Relaxed structures from a DFT study of interstitial O at the (131) twin boundary in C54 TiSi2

They can include metastable forms and reference structures, such as a clean host or a free molecule. Learned potentials proposed many of the starting structures, and made any amorphous part.

A periodic cell (OSi96Ti48), relaxed in r2SCAN with the first 24 atoms held:
145
Lattice="6.2638 7.4844 0 -3.5063 7.4844 0 0 0 27.4326" pbc="T T T"
Ti 1.402 2.964 0.413
Si 0.336 5.353 0.404
Si -0.906 8.06 0.448
Si 3.979 8.061 0.448
Ti 2.78 10.448 0.413
Si 1.715 12.837 0.404
Si 0.205 0.773 0.925
Si 1.583 8.257 0.925
Ti -2.142 5.871 0.962
Ti 2.743 5.87 0.962
Si -1.057 3.393 1.124
Si 0.322 10.877 1.124
Si 1.327 4.375 25.55
Ti 0.109 6.912 25.626
Ti 4.994 6.912 25.626
Si 2.706 11.86 25.55
Si -0.995 9.371 25.68
Si 3.89 9.371 25.68
Si -2.344 6.435 25.895
Si 2.541 6.435 25.895
Si 0.037 1.687 26.008
Si 1.417 9.171 26.008
Ti -1.098 4.062 26.09
Ti 0.281 11.545 26.09
Ti 0.247 6.976 2.619
Ti 5.133 6.976 2.618
Si 1.449 4.505 2.726
Si -0.926 9.434 2.662
Si 3.959 9.435 2.662
Si 2.828 11.991 2.727
Ti 0.147 2.381 3.223
Si -1 4.836 3.219
Si 3.885 4.837 3.22
Ti 1.526 9.866 3.223
Si -2.2 7.373 3.285
Si 2.685 7.373 3.283
Ti 2.597 3.527 4.976
Si 1.421 6.003 4.95
Si 0.268 8.531 4.998
Si 5.154 8.528 4.995
Ti 3.977 11.011 4.976
Si 2.801 13.488 4.953
Ti -1.022 6.396 5.519
Ti 3.862 6.396 5.521
Si -2.177 8.866 5.49
Si 2.707 8.866 5.485
Si 1.535 11.399 5.549
Si 0.157 3.916 5.553
Si -1.117 2.513 7.186
Ti -3.444 7.529 7.247
Ti 1.438 7.528 7.239
Si 0.259 9.999 7.191
Si -2.285 5.058 7.277
Si 2.603 5.056 7.279
Ti 1.321 2.918 7.81
Si 0.157 5.407 7.772
Si -1.005 7.922 7.844
Si 3.881 7.915 7.829
Ti 2.698 10.4 7.797
Si 1.536 12.886 7.776
Si 0.037 1.572 9.54
Ti -1.112 4.057 9.489
Si -2.265 6.525 9.492
Si 2.617 6.543 9.509
Si 1.396 9.045 9.514
Ti 0.268 11.535 9.501
Si -1.022 9.42 10.039
Si 3.796 9.427 9.958
Si 1.345 4.464 10.07
Si 2.71 11.926 10.1
Ti 0.171 6.911 10.152
Ti 5.054 6.912 10.155
Si 0.063 3.277 11.735
Ti -2.197 8.065 11.825
Si 1.436 10.6 11.797
Ti 2.7 8.075 11.857
Si -1.123 5.637 11.994
Si 3.761 5.592 11.955
Si 5.12 8.727 11.986
Si 0.249 8.548 12.21
Si 1.356 5.823 12.3
Si 2.724 13.243 12.274
Ti 2.48 3.429 12.383
Ti 3.863 10.915 12.363
O -0.028 0.968 13.336
Ti -0.015 4.51 14.131
Si 2.408 9.563 14.104
Ti 1.358 11.987 14.116
Si 1.063 2.144 14.183
Si -1.238 6.894 14.19
Si 3.619 6.878 14.175
Si 1.166 6.694 14.681
Ti 4.857 9.037 14.741
Ti -0.011 9.084 14.722
Si 2.545 14.041 14.842
Si 2.465 4.124 14.86
Si 3.812 11.522 14.862
Si -1.207 5.508 16.391
Si 3.692 5.52 16.416
Ti -2.376 7.971 16.393
Ti 2.501 7.975 16.376
Si -0.077 2.95 16.46
Si 1.306 10.445 16.459
Ti 1.23 5.087 16.971
Si 0.071 7.576 17.035
Si -1.123 10.128 16.956
Si 3.76 10.111 16.978
Ti 2.618 12.547 17.008
Si 4.955 7.577 17.052
Si -0.043 1.483 18.699
Ti -1.219 3.953 18.726
Si 2.49 6.433 18.746
Si 1.339 8.963 18.698
Ti 0.158 11.437 18.72
Si -2.39 6.435 18.753
Si 0.056 6.099 19.243
Si 1.224 3.569 19.305
Si 4.939 6.094 19.253
Ti -1.102 8.574 19.269
Ti 3.781 8.569 19.283
Si 2.601 11.048 19.311
Si 2.503 4.977 20.943
Si 3.879 12.46 20.947
Ti 1.326 7.447 20.997
Ti 6.208 7.449 20.996
Si 0.163 9.919 21.025
Si 5.046 9.922 21.031
Si 1.231 2.095 21.527
Si 2.609 9.574 21.536
Ti 0.062 4.579 21.56
Si -1.116 7.057 21.594
Si 3.769 7.053 21.599
Ti 1.441 12.06 21.567
Ti 2.503 3.451 23.251
Si 1.35 5.939 23.285
Si 0.155 8.455 23.255
Si 5.04 8.456 23.257
Ti 3.881 10.937 23.253
Si 2.729 13.423 23.287
Si 0.056 3.067 23.842
Si -1.081 5.583 23.779
Si 3.803 5.58 23.782
Si 1.435 10.55 23.844
Ti -2.281 8.08 23.873
Ti 2.603 8.079 23.873

A periodic cell (OSi96Ti48), relaxed in r2SCAN with the first 24 atoms held:
145
Lattice="6.2638 7.4844 0 -3.5063 7.4844 0 0 0 27.4326" pbc="T T T"
Ti 1.402 2.964 0.413
Si 0.336 5.353 0.404
Si -0.906 8.06 0.448
Si 3.979 8.061 0.448
Ti 2.78 10.448 0.413
Si 1.715 12.837 0.404
Si 0.205 0.773 0.925
Si 1.583 8.257 0.925
Ti -2.142 5.871 0.962
Ti 2.743 5.87 0.962
Si -1.057 3.393 1.124
Si 0.322 10.877 1.124
Si 1.327 4.375 25.55
Ti 0.109 6.912 25.626
Ti 4.994 6.912 25.626
Si 2.706 11.86 25.55
Si -0.995 9.371 25.68
Si 3.89 9.371 25.68
Si -2.344 6.435 25.895
Si 2.541 6.435 25.895
Si 0.037 1.687 26.008
Si 1.417 9.171 26.008
Ti -1.098 4.062 26.09
Ti 0.281 11.545 26.09
Ti 0.263 6.975 2.617
Ti 5.148 6.975 2.616
Si 1.465 4.503 2.725
Si -0.911 9.434 2.661
Si 3.974 9.433 2.66
Si 2.844 11.988 2.724
Ti 0.164 2.381 3.211
Si -0.98 4.837 3.211
Si 3.904 4.838 3.212
Ti 1.543 9.866 3.212
Si -2.183 7.373 3.273
Si 2.702 7.373 3.274
Si 1.457 6.003 4.941
Si 2.833 13.488 4.943
Ti 2.632 3.527 4.969
Si 0.302 8.529 4.986
Si 5.188 8.529 4.986
Ti 4.011 11.014 4.97
Si 0.191 3.915 5.533
Ti -0.987 6.396 5.498
Ti 3.898 6.398 5.504
Si -2.142 8.868 5.473
Si 2.744 8.871 5.473
Si 1.57 11.4 5.536
Si -1.064 2.518 7.183
Ti -3.4 7.529 7.222
Ti 1.488 7.527 7.218
Si 0.318 9.999 7.18
Si -2.238 5.067 7.261
Si 2.648 5.061 7.261
Ti 1.381 2.919 7.782
Si 0.205 5.409 7.75
Si -0.956 7.916 7.805
Si 3.927 7.923 7.812
Ti 2.759 10.409 7.785
Si 1.584 12.893 7.76
Si 0.112 1.574 9.5
Ti -1.064 4.062 9.469
Si -2.214 6.547 9.477
Si 2.668 6.541 9.467
Si 1.5 9.046 9.502
Ti 0.316 11.538 9.475
Si 1.381 4.463 10.045
Si -0.935 9.4 9.979
Si 3.942 9.432 10.016
Ti 0.229 6.927 10.147
Ti 5.108 6.936 10.14
Si 2.769 11.953 10.078
Si 0.091 3.149 11.7
Si 1.516 10.575 11.673
Ti 2.795 8.048 11.768
Ti -2.093 8.095 11.784
Si -1.092 5.61 11.909
Si 3.817 5.604 11.898
Ti 2.547 3.384 12.27
Si 1.397 5.814 12.332
Si 0.386 8.524 12.285
Si 5.241 8.575 12.261
Si 2.78 13.354 12.302
Ti 3.895 10.922 12.376
Si 0.795 1.967 13.995
Si 2.304 9.429 13.983
Ti -0.167 4.466 14.079
Si -1.333 6.916 14.128
Si 3.528 6.856 14.134
O -0.301 11.056 14.128
Ti 1.398 11.978 14.069
Si 1.072 6.632 14.72
Si 2.463 14.174 14.717
Ti 4.728 9.028 14.756
Ti -0.114 9.093 14.763
Si 3.742 11.462 14.874
Si 1.917 3.875 15.109
Si -1.29 5.514 16.358
Si 3.582 5.528 16.406
Ti -2.461 7.977 16.376
Ti 2.411 7.961 16.381
Si -0.192 2.938 16.486
Si 1.258 10.397 16.572
Ti 1.148 5.101 17.034
Si 3.666 10.104 16.977
Ti 2.528 12.568 16.959
Si -0.017 7.559 17.061
Si 4.865 7.562 17.053
Si -1.178 10.075 17.084
Si -0.095 1.48 18.709
Ti -1.272 3.948 18.715
Si -2.449 6.426 18.738
Si 1.285 8.951 18.721
Si 2.452 6.429 18.772
Ti 0.113 11.436 18.77
Si 1.166 3.569 19.343
Si 0 6.095 19.273
Si 4.895 6.103 19.251
Ti -1.161 8.562 19.299
Ti 3.733 8.569 19.294
Si 2.556 11.052 19.319
Si 3.846 12.463 20.948
Si 2.462 4.98 20.964
Ti 1.289 7.446 21.012
Ti 6.176 7.447 20.999
Si 0.124 9.916 21.046
Si 5.011 9.922 21.031
Si 2.577 9.577 21.542
Si 1.194 2.09 21.553
Ti 0.024 4.576 21.58
Si -1.15 7.053 21.612
Si 3.738 7.058 21.605
Ti 1.405 12.061 21.567
Ti 2.484 3.452 23.261
Si 1.331 5.936 23.297
Si 0.136 8.453 23.267
Si 5.022 8.453 23.261
Ti 3.863 10.936 23.257
Si 2.708 13.419 23.288
Si -1.099 5.583 23.788
Si 3.788 5.584 23.784
Si 1.419 10.551 23.847
Si 0.039 3.065 23.851
Ti -2.3 8.077 23.881
Ti 2.588 8.08 23.878

A periodic cell (OSi96Ti48), relaxed in r2SCAN with the first 24 atoms held:
145
Lattice="6.2638 7.4844 0 -3.5063 7.4844 0 0 0 27.4326" pbc="T T T"
Ti 1.402 2.964 0.413
Si 0.336 5.353 0.404
Si -0.906 8.06 0.448
Si 3.979 8.061 0.448
Ti 2.78 10.448 0.413
Si 1.715 12.837 0.404
Si 0.205 0.773 0.925
Si 1.583 8.257 0.925
Ti -2.142 5.871 0.962
Ti 2.743 5.87 0.962
Si -1.057 3.393 1.124
Si 0.322 10.877 1.124
Si 1.327 4.375 25.55
Ti 0.109 6.912 25.626
Ti 4.994 6.912 25.626
Si 2.706 11.86 25.55
Si -0.995 9.371 25.68
Si 3.89 9.371 25.68
Si -2.344 6.435 25.895
Si 2.541 6.435 25.895
Si 0.037 1.687 26.008
Si 1.417 9.171 26.008
Ti -1.098 4.062 26.09
Ti 0.281 11.545 26.09
Ti 0.266 6.976 2.618
Ti 5.152 6.978 2.622
Si 1.466 4.504 2.725
Si -0.908 9.433 2.661
Si 3.976 9.435 2.664
Si 2.846 11.99 2.727
Ti 0.167 2.381 3.211
Si -0.98 4.838 3.212
Si 3.908 4.841 3.209
Ti 1.545 9.868 3.212
Si -2.18 7.373 3.276
Si 2.704 7.375 3.274
Si 1.462 6.004 4.941
Ti 2.637 3.529 4.965
Si 0.307 8.529 4.985
Si 5.193 8.537 4.994
Ti 4.015 11.014 4.973
Si 2.841 13.493 4.951
Si 0.198 3.916 5.531
Ti -0.981 6.4 5.508
Ti 3.906 6.402 5.503
Si -2.136 8.875 5.477
Si 2.748 8.872 5.474
Si 1.573 11.403 5.532
Si -1.05 2.535 7.196
Ti -3.389 7.543 7.233
Ti 1.489 7.535 7.222
Si 0.322 10.006 7.181
Si -2.228 5.069 7.266
Si 2.661 5.062 7.256
Si 0.215 5.404 7.735
Ti 1.391 2.93 7.793
Si -0.951 7.94 7.809
Si 3.934 7.943 7.811
Ti 2.766 10.415 7.784
Si 1.596 12.902 7.76
Si 2.696 6.505 9.405
Si 0.148 1.592 9.536
Ti -1.03 4.102 9.499
Si -2.224 6.557 9.488
Si 1.512 9.064 9.507
Ti 0.333 11.519 9.464
Si 3.981 9.461 9.99
Si 1.416 4.428 10.073
Ti 0.224 6.892 10.087
Ti 5.109 6.952 10.147
Si -0.906 9.4 10.066
Si 2.779 11.945 10.093
Si 1.475 10.536 11.691
Si 0.094 3.197 11.769
Si 3.866 5.485 11.781
Ti -2.103 8.052 11.829
Ti 2.88 8.137 11.759
Si -1.153 5.534 11.971
O 1.155 7.066 11.957
Si 5.291 8.588 12.258
Ti 2.521 3.417 12.369
Si 0.364 8.571 12.418
Ti 3.862 10.868 12.378
Si 2.747 13.302 12.358
Si 1.743 5.731 12.885
Si 0.916 2.008 14.034
Si 2.263 9.436 14.024
Si -1.331 6.861 14.135
Ti 1.292 11.938 14.104
Ti -0.084 4.462 14.155
Si 3.471 6.943 14.21
Si 2.433 14.134 14.707
Ti -0.129 9.038 14.801
Ti 4.772 9.058 14.753
Si 2.363 3.962 14.896
Si 3.723 11.486 14.866
Si 0.973 6.648 14.962
Si -1.28 5.484 16.398
Si 3.597 5.509 16.368
Ti -2.47 7.95 16.371
Ti 2.428 7.973 16.449
Si -0.146 2.937 16.47
Si 1.237 10.432 16.468
Ti 1.159 5.059 17.012
Si -1.206 10.081 17.013
Si 3.687 10.114 16.977
Ti 2.53 12.567 16.963
Si -0.032 7.573 17.123
Si 4.877 7.562 17.061
Si -0.099 1.471 18.706
Ti -1.275 3.939 18.73
Si -2.454 6.416 18.749
Si 1.276 8.969 18.722
Ti 0.1 11.43 18.73
Si 2.437 6.422 18.761
Si 1.168 3.558 19.326
Si -0.004 6.081 19.271
Si 4.885 6.09 19.252
Ti -1.167 8.558 19.306
Ti 3.724 8.566 19.287
Si 2.546 11.055 19.31
Si 3.841 12.455 20.949
Si 2.46 4.97 20.954
Ti 1.286 7.443 21.003
Ti 6.172 7.44 21
Si 0.122 9.916 21.039
Si 5.007 9.912 21.031
Si 1.192 2.087 21.547
Si 2.573 9.576 21.539
Ti 0.023 4.569 21.577
Si -1.153 7.047 21.611
Si 3.733 7.051 21.603
Ti 1.403 12.059 21.569
Ti 2.482 3.449 23.259
Si 1.33 5.935 23.29
Si 0.135 8.453 23.261
Si 5.02 8.451 23.258
Ti 3.862 10.933 23.255
Si 2.708 13.419 23.288
Si 0.037 3.063 23.85
Si -1.099 5.58 23.787
Si 3.786 5.582 23.784
Si 1.418 10.549 23.848
Ti -2.3 8.077 23.879
Ti 2.585 8.078 23.878

A periodic cell (OSi96Ti48), relaxed in r2SCAN with the first 24 atoms held:
145
Lattice="6.2638 7.4844 0 -3.5063 7.4844 0 0 0 27.4326" pbc="T T T"
Ti 1.402 2.964 0.413
Si 0.336 5.353 0.404
Si -0.906 8.06 0.448
Si 3.979 8.061 0.448
Ti 2.78 10.448 0.413
Si 1.715 12.837 0.404
Si 0.205 0.773 0.925
Si 1.583 8.257 0.925
Ti -2.142 5.871 0.962
Ti 2.743 5.87 0.962
Si -1.057 3.393 1.124
Si 0.322 10.877 1.124
Si 1.327 4.375 25.55
Ti 0.109 6.912 25.626
Ti 4.994 6.912 25.626
Si 2.706 11.86 25.55
Si -0.995 9.371 25.68
Si 3.89 9.371 25.68
Si -2.344 6.435 25.895
Si 2.541 6.435 25.895
Si 0.037 1.687 26.008
Si 1.417 9.171 26.008
Ti -1.098 4.062 26.09
Ti 0.281 11.545 26.09
Ti 0.259 6.969 2.618
Ti 5.144 6.969 2.62
Si 1.46 4.497 2.726
Si -0.915 9.427 2.662
Si 3.97 9.427 2.663
Si 2.839 11.981 2.727
Ti 0.158 2.372 3.221
Si -0.987 4.829 3.219
Si 3.898 4.83 3.219
Ti 1.537 9.856 3.22
Si -2.187 7.363 3.284
Si 2.697 7.364 3.282
Ti 2.622 3.512 4.975
Si 1.445 5.989 4.951
Si 0.294 8.512 4.994
Si 5.177 8.515 4.998
Ti 4.001 10.998 4.978
Si 2.825 13.474 4.954
Si 0.181 3.898 5.548
Ti -0.997 6.379 5.519
Ti 3.887 6.381 5.514
Si -2.151 8.849 5.485
Si 2.732 8.853 5.487
Si 1.559 11.383 5.545
Si -1.082 2.496 7.198
Ti -3.409 7.51 7.245
Ti 1.474 7.509 7.241
Si 0.299 9.975 7.189
Si -2.25 5.036 7.278
Si 2.635 5.036 7.268
Ti 1.361 2.892 7.793
Si 0.19 5.386 7.774
Si -0.967 7.896 7.836
Si 3.913 7.898 7.838
Ti 2.737 10.382 7.8
Si 1.569 12.87 7.766
Si 0.089 1.55 9.527
Ti -1.076 4.029 9.501
Si -2.227 6.507 9.505
Si 2.651 6.497 9.496
Si 1.474 9.022 9.528
Ti 0.31 11.507 9.475
Si 1.374 4.379 10.045
Si -0.978 9.384 10.027
Si 3.909 9.389 10.041
Ti 5.097 6.901 10.12
Si 2.755 11.894 10.087
Ti 0.212 6.893 10.174
Si 0.061 3.079 11.77
Si 3.863 5.504 11.828
Ti -2.18 8.041 11.819
Ti 2.696 8.025 11.841
Si 1.46 10.616 11.776
Si -1.095 5.596 11.984
Si 1.394 5.655 12.213
Si 0.258 8.62 12.218
Si 5.15 8.509 12.25
Si 2.762 13.286 12.287
Ti 2.484 3.4 12.359
Ti 3.872 10.884 12.381
O 2.025 6.762 13.503
Si 0.944 2.019 14.055
Ti -0.11 4.44 14.139
Si 3.724 6.831 14.12
Si -1.31 6.913 14.108
Si 2.311 9.576 14.075
Ti 1.333 11.998 14.11
Ti 4.797 9.057 14.745
Si 2.576 14.148 14.716
Si 2.362 4.015 14.835
Ti -0.093 9.102 14.752
Si 0.918 6.721 14.894
Si 3.753 11.536 14.862
Si 3.624 5.567 16.313
Si -1.258 5.513 16.403
Ti -2.415 7.993 16.388
Ti 2.467 8.025 16.416
Si -0.113 2.959 16.462
Si 1.264 10.48 16.46
Ti 1.193 5.112 16.945
Si -1.169 10.142 16.966
Si 3.713 10.148 16.982
Ti 2.557 12.602 16.975
Si 0.017 7.629 17.114
Si 4.921 7.591 17.053
Si -0.076 1.503 18.705
Ti -1.251 3.973 18.724
Si 2.459 6.456 18.73
Si 1.306 9.008 18.721
Ti 0.124 11.465 18.715
Si -2.43 6.448 18.758
Si 0.02 6.113 19.249
Si 4.902 6.122 19.247
Si 1.193 3.59 19.306
Ti -1.14 8.591 19.284
Ti 3.745 8.595 19.274
Si 2.569 11.087 19.308
Si 2.478 4.992 20.943
Ti 1.302 7.462 20.992
Ti 6.187 7.46 20.998
Si 0.137 9.936 21.033
Si 5.021 9.934 21.027
Si 3.856 12.474 20.951
Si 1.206 2.108 21.532
Si 2.586 9.593 21.533
Ti 0.04 4.591 21.563
Si -1.137 7.069 21.598
Si 3.746 7.069 21.596
Ti 1.416 12.076 21.562
Ti 2.49 3.461 23.252
Si 1.337 5.947 23.284
Si 0.143 8.464 23.255
Si 5.027 8.463 23.255
Ti 3.869 10.944 23.254
Si 2.716 13.43 23.286
Si 0.045 3.073 23.843
Si -1.093 5.59 23.78
Si 3.792 5.592 23.779
Si 1.423 10.558 23.844
Ti -2.293 8.086 23.873
Ti 2.592 8.086 23.874

A periodic cell (OSi96Ti48), relaxed in r2SCAN with the first 24 atoms held:
145
Lattice="6.2638 7.4844 0 -3.5063 7.4844 0 0 0 27.4326" pbc="T T T"
Ti 1.402 2.964 0.413
Si 0.336 5.353 0.404
Si -0.906 8.06 0.448
Si 3.979 8.061 0.448
Ti 2.78 10.448 0.413
Si 1.715 12.837 0.404
Si 0.205 0.773 0.925
Si 1.583 8.257 0.925
Ti -2.142 5.871 0.962
Ti 2.743 5.87 0.962
Si -1.057 3.393 1.124
Si 0.322 10.877 1.124
Si 1.327 4.375 25.55
Ti 0.109 6.912 25.626
Ti 4.994 6.912 25.626
Si 2.706 11.86 25.55
Si -0.995 9.371 25.68
Si 3.89 9.371 25.68
Si -2.344 6.435 25.895
Si 2.541 6.435 25.895
Si 0.037 1.687 26.008
Si 1.417 9.171 26.008
Ti -1.098 4.062 26.09
Ti 0.281 11.545 26.09
Ti 0.261 6.972 2.616
Ti 5.148 6.973 2.617
Si 1.462 4.501 2.724
Si -0.913 9.43 2.66
Si 3.973 9.431 2.662
Si 2.842 11.985 2.725
Ti 0.162 2.377 3.216
Si -0.983 4.834 3.217
Si 3.903 4.834 3.211
Ti 1.541 9.861 3.212
Si -2.185 7.368 3.279
Si 2.7 7.369 3.274
Si 1.45 5.993 4.94
Si 2.832 13.482 4.946
Ti 2.627 3.521 4.967
Si 0.297 8.521 4.982
Si 5.185 8.521 4.99
Ti 4.007 11.005 4.974
Si 0.189 3.907 5.544
Ti -0.989 6.393 5.513
Ti 3.894 6.388 5.5
Si -2.146 8.865 5.481
Si 2.74 8.859 5.47
Si 1.564 11.391 5.532
Si -1.066 2.507 7.192
Ti -3.4 7.519 7.229
Ti 1.48 7.514 7.218
Si 0.307 9.989 7.178
Si 2.642 5.048 7.255
Si -2.24 5.055 7.269
Si 1.578 12.883 7.75
Ti 1.374 2.91 7.8
Si 0.204 5.396 7.771
Si -0.957 7.914 7.822
Si 3.92 7.904 7.809
Ti 2.752 10.396 7.768
Si 0.109 1.553 9.518
Ti -1.065 4.047 9.491
Si -2.22 6.545 9.493
Si 2.659 6.504 9.46
Si 1.486 9.043 9.493
Ti 0.311 11.518 9.465
Si -0.96 9.404 10.042
Si 3.934 9.406 9.984
Si 2.758 11.948 10.036
Si 1.387 4.434 10.101
Ti 5.096 6.912 10.146
Ti 0.225 6.921 10.156
Si 1.459 10.572 11.603
Ti 2.754 8.008 11.706
Si 0.108 3.119 11.767
Ti -2.127 8.056 11.834
Si -1.075 5.602 11.917
Si 3.8 5.576 11.934
Si 5.198 8.557 12.244
Si 1.383 5.808 12.326
Si 0.349 8.557 12.316
Ti 3.908 10.919 12.296
Si 2.758 13.305 12.28
Ti 2.524 3.4 12.396
Si 0.889 2.048 14.047
Si 2.12 8.932 14.019
Ti -0.043 4.511 14.116
Si 3.565 6.927 14.095
O 3.052 10.43 14.072
Ti 1.381 11.897 14.096
Si -1.365 6.857 14.153
Ti 4.738 9.163 14.734
Si 2.456 14.179 14.672
Si 1.036 6.644 14.789
Ti -0.198 9.029 14.793
Si 2.397 4.012 14.87
Si 3.87 11.794 14.94
Si 3.641 5.526 16.345
Ti -2.462 7.988 16.382
Ti 2.439 7.951 16.418
Si -0.145 2.984 16.475
Si 1.224 10.431 16.472
Si -1.221 5.582 16.586
Ti 1.199 5.102 16.98
Si -1.212 10.126 16.988
Si 3.686 10.116 17.019
Ti 2.56 12.58 16.989
Si 0.002 7.621 17.077
Si 4.894 7.586 17.052
Si -0.08 1.496 18.704
Ti -1.259 3.958 18.749
Si 1.297 8.992 18.715
Ti 0.122 11.443 18.72
Si -2.442 6.446 18.777
Si 2.449 6.438 18.755
Si 4.892 6.11 19.249
Si 1.187 3.58 19.321
Si 0.015 6.109 19.27
Ti -1.146 8.582 19.297
Ti 3.739 8.58 19.284
Si 2.559 11.066 19.325
Si 2.474 4.984 20.954
Ti 1.3 7.453 21.009
Ti 6.183 7.455 21.002
Si 0.134 9.929 21.038
Si 5.018 9.925 21.036
Si 3.851 12.468 20.959
Si 1.204 2.1 21.541
Si 2.582 9.585 21.544
Ti 0.034 4.584 21.571
Si -1.141 7.064 21.611
Si 3.745 7.065 21.603
Ti 1.412 12.07 21.571
Ti 2.488 3.457 23.256
Si 1.335 5.94 23.293
Si 0.14 8.461 23.263
Si 5.025 8.457 23.265
Ti 3.868 10.94 23.259
Si 2.712 13.426 23.293
Si 0.044 3.069 23.847
Si -1.095 5.587 23.783
Si 3.79 5.587 23.783
Si 1.422 10.555 23.848
Ti -2.295 8.082 23.878
Ti 2.589 8.082 23.876

A periodic cell (OSi96Ti48), relaxed in r2SCAN with the first 24 atoms held:
145
Lattice="6.2638 7.4844 0 -3.5063 7.4844 0 0 0 27.4326" pbc="T T T"
Ti 1.402 2.964 0.413
Si 0.336 5.353 0.404
Si -0.906 8.06 0.448
Si 3.979 8.061 0.448
Ti 2.78 10.448 0.413
Si 1.715 12.837 0.404
Si 0.205 0.773 0.925
Si 1.583 8.257 0.925
Ti -2.142 5.871 0.962
Ti 2.743 5.87 0.962
Si -1.057 3.393 1.124
Si 0.322 10.877 1.124
Si 1.327 4.375 25.55
Ti 0.109 6.912 25.626
Ti 4.994 6.912 25.626
Si 2.706 11.86 25.55
Si -0.995 9.371 25.68
Si 3.89 9.371 25.68
Si -2.344 6.435 25.895
Si 2.541 6.435 25.895
Si 0.037 1.687 26.008
Si 1.417 9.171 26.008
Ti -1.098 4.062 26.09
Ti 0.281 11.545 26.09
Ti 0.244 6.973 2.618
Ti 5.127 6.972 2.616
Si 1.445 4.504 2.727
Si -0.929 9.433 2.661
Si 3.955 9.431 2.659
Si 2.822 11.986 2.721
Ti 0.143 2.377 3.22
Si -1.006 4.832 3.216
Si 3.88 4.833 3.221
Ti 1.523 9.861 3.223
Si -2.205 7.368 3.28
Si 2.68 7.369 3.285
Si 2.792 13.476 4.944
Ti 2.59 3.522 4.975
Si 1.416 5.998 4.954
Si 0.261 8.525 4.994
Si 5.143 8.522 4.987
Ti 3.967 10.999 4.965
Si 0.145 3.906 5.541
Ti -1.031 6.389 5.512
Ti 3.858 6.387 5.52
Si -2.186 8.859 5.48
Si 2.698 8.856 5.491
Si 1.528 11.391 5.552
Si -1.132 2.505 7.183
Ti -3.461 7.513 7.227
Si 0.25 9.995 7.193
Si -2.295 5.041 7.261
Si 2.593 5.051 7.279
Ti 1.426 7.524 7.251
Ti 1.311 2.914 7.788
Si 0.146 5.388 7.758
Si -1.025 7.92 7.824
Si 3.871 7.911 7.842
Ti 2.688 10.388 7.808
Si 1.525 12.871 7.782
Si 0.015 1.555 9.499
Ti -1.126 4.035 9.481
Si -2.302 6.504 9.457
Si 2.601 6.516 9.509
Si 1.416 9.047 9.545
Ti 0.249 11.525 9.513
Si -1.069 9.405 10.008
Si 3.85 9.395 10.037
Si 1.311 4.431 10.111
Ti 0.136 6.887 10.073
Ti 5.038 6.903 10.146
Si 2.7 11.904 10.098
Ti -2.299 8.027 11.743
Si 0.052 3.08 11.796
Si -1.124 5.467 11.783
Si 1.422 10.643 11.827
Ti 2.646 8.079 11.852
Si 3.744 5.631 11.967
Si 0.206 8.595 12.027
Si 5.096 8.529 12.216
Si 1.314 5.868 12.298
Si 2.746 13.281 12.309
Ti 2.465 3.471 12.366
Ti 3.842 10.88 12.378
O -0.86 7.877 13.217
Si 1.006 2.203 14.143
Ti -0.029 4.535 14.12
Si 2.388 9.557 14.104
Ti 1.356 12.006 14.131
Si 3.648 6.933 14.166
Si -1.21 6.716 14.429
Si 2.561 14.229 14.613
Ti 0.001 9.083 14.748
Ti 4.884 9.104 14.726
Si 1.259 6.6 14.798
Si 3.803 11.56 14.848
Si 2.452 4.101 14.861
Si 3.698 5.531 16.407
Ti -2.368 7.992 16.38
Ti 2.528 8.002 16.391
Si -0.051 2.972 16.479
Si 1.332 10.47 16.477
Si -1.173 5.443 16.55
Ti 1.268 5.084 17.021
Si 0.089 7.576 17.04
Si 4.965 7.598 17.036
Si -1.101 10.132 16.972
Si 3.777 10.147 16.966
Ti 2.626 12.605 16.96
Si -0.024 1.488 18.706
Ti -1.203 3.955 18.745
Si 1.348 8.978 18.701
Ti 0.17 11.45 18.73
Si -2.387 6.446 18.764
Si 2.506 6.454 18.762
Si 4.951 6.11 19.242
Si 1.241 3.571 19.322
Si 0.066 6.104 19.264
Ti -1.088 8.579 19.279
Ti 3.796 8.588 19.277
Si 2.613 11.068 19.305
Si 2.51 4.986 20.953
Ti 1.333 7.458 21.005
Ti 6.219 7.454 20.999
Si 0.172 9.93 21.031
Si 5.059 9.925 21.037
Si 3.89 12.467 20.954
Si 1.241 2.096 21.536
Si 2.619 9.587 21.53
Ti 0.072 4.583 21.568
Si -1.107 7.063 21.603
Si 3.778 7.066 21.596
Ti 1.449 12.072 21.562
Ti 2.507 3.456 23.258
Si 1.356 5.944 23.29
Si 0.16 8.459 23.261
Si 5.045 8.457 23.261
Ti 3.886 10.939 23.258
Si 2.733 13.427 23.289
Si 0.061 3.069 23.844
Si -1.078 5.584 23.781
Si 3.807 5.585 23.781
Si 1.44 10.554 23.842
Ti -2.277 8.082 23.875
Ti 2.608 8.084 23.872
